Relaxed surfaces of Zr2Se3 (C2/m)

Miller indices refer to the conventional cell with roughly a = 6.5 Å, b = 11.3 Å, c = 6.7 Å, beta = 109.2°. A slab's termination, or an adsorbate's site, needn't be the most stable one. Unless it was free, the lattice is the bulk crystal's, which may come from another functional.

A (10-1) slab with OH added as an adsorbate (HOSe24Zr16), relaxed in RPBE with the first 20 atoms held:
42
Lattice="7.7576 0 0 0 11.3841 0 0 0 23.2734" pbc="T T F"
Se 0.009 3.901 5.782
Se 0.009 7.483 5.782
Se 3.868 3.755 6.124
Se 3.868 7.629 6.124
Se 3.63 0 6.248
Se 7.742 0 6.29
Zr 1.822 2.007 6.527
Zr 1.941 5.692 6.494
Zr 5.694 5.692 6.488
Zr 1.822 9.377 6.527
Zr 3.738 0 9.031
Zr 7.617 0 9.031
Se 5.729 1.933 8.962
Zr 3.738 3.735 9.031
Se 1.769 5.692 9.014
Se 5.707 5.692 9.048
Zr 3.738 7.65 9.031
Se 5.729 9.451 8.962
Se 1.747 1.933 9.1
Se 1.747 9.451 9.1
Se 7.507 3.81 11.489
Se 7.503 7.569 11.488
Zr 5.338 5.687 11.641
Se 7.527 0 11.706
Zr 5.499 1.971 11.683
Zr 5.499 9.416 11.696
Se 3.561 0.001 11.766
Se 3.486 3.674 11.835
Zr 1.804 5.692 11.756
Se 3.488 7.706 11.836
Zr 7.4 3.754 14.065
Zr 7.389 7.623 14.065
Zr 7.279 11.374 14.219
Se 5.564 5.681 14.439
Se 5.395 1.953 14.541
Se 1.49 5.688 14.467
Se 5.392 9.413 14.57
Zr 3.457 11.361 14.737
Se 1.382 1.847 14.902
Se 1.381 9.514 14.888
O 3.618 0.027 16.661
H 3.213 0.454 17.427
